Relaxed structures: Fm-3m PbSe(100) on R-3m Sb2Te3(0001)

5 cells of PbSe(100) on 6 of Sb2Te3(0001), with [011] along [1-210]; the film is strained by +2.4% and −1.5% in the plane and +0.1% along its normal. The learned potential PET-MAD placed the film on the substrate, for up to three pairs of terminations. DFT then relaxed up to 6 Å on each side of the interface, with the rest of the substrate held and the rest of the film rigid, and the same atoms of each slab alone.

The interface (40 Pb, 36 Sb, 40 Se and 54 Te atoms), relaxed in r2SCAN+rVV10:
170
Lattice="4.2821 0 0 0 22.2503 0 0 0 67.2" pbc="T T F"
Te 0.005 0 7.16
Te 2.146 3.709 7.16
Te 0.005 7.417 7.16
Te 2.146 11.125 7.16
Te 0.005 14.834 7.16
Te 2.146 18.542 7.16
Sb 2.145 1.239 8.852
Sb 0.004 4.948 8.852
Sb 2.145 8.656 8.852
Sb 0.004 12.364 8.852
Sb 2.145 16.073 8.852
Sb 0.004 19.781 8.852
Te 0.002 2.474 10.824
Te 2.143 6.183 10.824
Te 0.002 9.891 10.824
Te 2.143 13.6 10.824
Te 0.002 17.308 10.824
Te 2.143 21.016 10.824
Sb 0 0 12.791
Sb 2.141 3.708 12.791
Sb 0 7.417 12.791
Sb 2.141 11.125 12.791
Sb 0 14.834 12.791
Sb 2.141 18.542 12.791
Te 2.141 1.236 14.492
Te 0 4.944 14.492
Te 2.141 8.653 14.492
Te 0 12.361 14.492
Te 2.141 16.07 14.492
Te 0 19.778 14.492
Te 0 2.472 17.521
Te 2.141 6.181 17.521
Te 0 9.889 17.521
Te 2.141 13.597 17.521
Te 0 17.306 17.521
Te 2.141 21.014 17.521
Sb 0 0 19.223
Sb 2.141 3.708 19.223
Sb 0 7.417 19.223
Sb 2.141 11.125 19.223
Sb 0 14.834 19.223
Sb 2.141 18.542 19.223
Te 2.141 1.236 21.196
Te 0 4.944 21.196
Te 2.141 8.653 21.196
Te 0 12.361 21.196
Te 2.141 16.07 21.196
Te 0 19.778 21.196
Sb 0 2.472 23.17
Sb 2.141 6.181 23.17
Sb 0 9.889 23.17
Sb 2.141 13.597 23.17
Sb 0 17.306 23.17
Sb 2.141 21.014 23.17
Te 0 0 24.871
Te 2.141 3.708 24.871
Te 0 7.417 24.871
Te 2.141 11.125 24.871
Te 0 14.834 24.871
Te 2.141 18.542 24.871
Te 2.141 1.236 27.9
Te 0 4.944 27.9
Te 2.141 8.653 27.9
Te 0 12.361 27.9
Te 2.141 16.07 27.9
Te 0 19.778 27.9
Sb 0 2.472 29.601
Sb 2.141 6.181 29.601
Sb 0 9.889 29.601
Sb 2.141 13.597 29.601
Sb 0 17.306 29.601
Sb 2.141 21.014 29.601
Te 2.162 11.129 31.55
Te 4.266 14.842 31.548
Te 4.28 -0.002 31.615
Te 2.144 3.71 31.623
Te 4.27 7.419 31.593
Te 2.151 18.547 31.577
Sb 4.261 12.365 33.522
Sb 2.173 16.045 33.544
Sb 2.174 1.22 33.583
Sb 4.255 4.963 33.574
Sb 2.161 8.671 33.563
Sb 4.246 19.746 33.564
Te 2.182 13.59 35.239
Te 0.006 2.49 35.28
Te 2.144 6.24 35.281
Te 4.259 9.934 35.257
Te 4.253 17.262 35.266
Te 2.152 20.985 35.281
Se 1.23 0.3 38.605
Pb 3.364 2.432 38.646
Se 1.231 4.722 38.61
Pb 3.394 6.866 38.609
Se 1.264 9.174 38.62
Pb 3.39 11.319 38.603
Pb 3.369 15.786 38.604
Se 1.263 18.102 38.609
Pb 3.402 20.243 38.61
Se 1.208 13.638 38.651
Pb 1.242 0.261 41.528
Pb 1.243 4.705 41.532
Se 3.382 6.941 41.526
Pb 1.246 9.152 41.526
Se 3.383 11.393 41.511
Pb 1.239 13.608 41.539
Se 3.383 15.856 41.51
Pb 1.246 18.065 41.521
Se 3.381 20.306 41.527
Se 3.385 2.499 41.572
Se 1.242 0.272 44.69
Pb 3.383 2.497 44.69
Se 1.242 4.722 44.69
Pb 3.383 6.947 44.69
Se 1.242 9.172 44.69
Pb 3.383 11.397 44.69
Se 1.242 13.622 44.69
Pb 3.383 15.847 44.69
Se 1.242 18.072 44.69
Pb 3.383 20.297 44.69
Pb 1.242 0.272 47.765
Se 3.383 2.497 47.765
Pb 1.242 4.722 47.765
Se 3.383 6.947 47.765
Pb 1.242 9.172 47.765
Se 3.383 11.397 47.765
Pb 1.242 13.622 47.765
Se 3.383 15.847 47.765
Pb 1.242 18.072 47.765
Se 3.383 20.297 47.765
Se 1.242 0.272 50.84
Pb 3.383 2.497 50.84
Se 1.242 4.722 50.84
Pb 3.383 6.947 50.84
Se 1.242 9.172 50.84
Pb 3.383 11.397 50.84
Se 1.242 13.622 50.84
Pb 3.383 15.847 50.84
Se 1.242 18.072 50.84
Pb 3.383 20.297 50.84
Pb 1.242 0.272 53.915
Se 3.383 2.497 53.915
Pb 1.242 4.722 53.915
Se 3.383 6.947 53.915
Pb 1.242 9.172 53.915
Se 3.383 11.397 53.915
Pb 1.242 13.622 53.915
Se 3.383 15.847 53.915
Pb 1.242 18.072 53.915
Se 3.383 20.297 53.915
Se 1.238 0.264 57.107
Pb 3.38 2.494 57.127
Se 1.238 4.714 57.107
Pb 3.38 6.944 57.127
Se 1.238 9.164 57.107
Pb 3.38 11.394 57.127
Se 1.238 13.614 57.107
Pb 3.38 15.844 57.127
Se 1.238 18.064 57.107
Pb 3.38 20.294 57.127
Pb 1.235 0.282 59.982
Se 3.379 2.493 60.017
Pb 1.235 4.732 59.982
Se 3.379 6.943 60.017
Pb 1.235 9.182 59.982
Se 3.379 11.393 60.017
Pb 1.235 13.632 59.982
Se 3.379 15.843 60.017
Pb 1.235 18.082 59.982
Se 3.379 20.294 60.017

The strained slab of Fm-3m PbSe(100) alone (40 Pb and 40 Se atoms), relaxed in r2SCAN+rVV10:
80
Lattice="4.2821 0 0 0 22.2503 0 0 0 34.56" pbc="T T F"
Se 1.249 0.332 6.562
Pb 3.391 2.386 6.595
Se 1.251 4.782 6.566
Pb 3.396 6.835 6.598
Se 1.249 9.228 6.566
Pb 3.39 11.282 6.599
Se 1.25 13.678 6.569
Pb 3.392 15.735 6.593
Se 1.248 18.131 6.568
Pb 3.39 20.186 6.593
Pb 1.253 0.277 9.461
Se 3.394 2.516 9.474
Pb 1.252 4.725 9.463
Se 3.391 6.97 9.477
Pb 1.25 9.18 9.463
Se 3.392 11.42 9.475
Pb 1.251 13.627 9.465
Se 3.392 15.87 9.474
Pb 1.252 18.078 9.465
Se 3.392 20.319 9.475
Se 1.255 0.26 12.67
Pb 3.396 2.485 12.67
Se 1.255 4.71 12.67
Pb 3.396 6.935 12.67
Se 1.255 9.16 12.67
Pb 3.396 11.385 12.67
Se 1.255 13.61 12.67
Pb 3.396 15.835 12.67
Se 1.255 18.06 12.67
Pb 3.396 20.285 12.67
Pb 1.255 0.26 15.745
Se 3.396 2.485 15.745
Pb 1.255 4.71 15.745
Se 3.396 6.935 15.745
Pb 1.255 9.16 15.745
Se 3.396 11.385 15.745
Pb 1.255 13.61 15.745
Se 3.396 15.835 15.745
Pb 1.255 18.06 15.745
Se 3.396 20.285 15.745
Se 1.255 0.26 18.821
Pb 3.396 2.485 18.821
Se 1.255 4.71 18.821
Pb 3.396 6.935 18.821
Se 1.255 9.16 18.821
Pb 3.396 11.385 18.821
Se 1.255 13.61 18.821
Pb 3.396 15.835 18.821
Se 1.255 18.06 18.821
Pb 3.396 20.285 18.821
Pb 1.255 0.26 21.896
Se 3.396 2.485 21.896
Pb 1.255 4.71 21.896
Se 3.396 6.935 21.896
Pb 1.255 9.16 21.896
Se 3.396 11.385 21.896
Pb 1.255 13.61 21.896
Se 3.396 15.835 21.896
Pb 1.255 18.06 21.896
Se 3.396 20.285 21.896
Se 1.251 0.252 25.088
Pb 3.393 2.482 25.107
Se 1.251 4.702 25.088
Pb 3.393 6.932 25.107
Se 1.251 9.152 25.088
Pb 3.393 11.382 25.107
Se 1.251 13.602 25.088
Pb 3.393 15.832 25.107
Se 1.251 18.052 25.088
Pb 3.393 20.282 25.107
Pb 1.248 0.27 27.962
Se 3.392 2.482 27.997
Pb 1.248 4.72 27.962
Se 3.392 6.932 27.997
Pb 1.248 9.17 27.962
Se 3.392 11.382 27.997
Pb 1.248 13.62 27.962
Se 3.392 15.832 27.997
Pb 1.248 18.07 27.962
Se 3.392 20.282 27.997
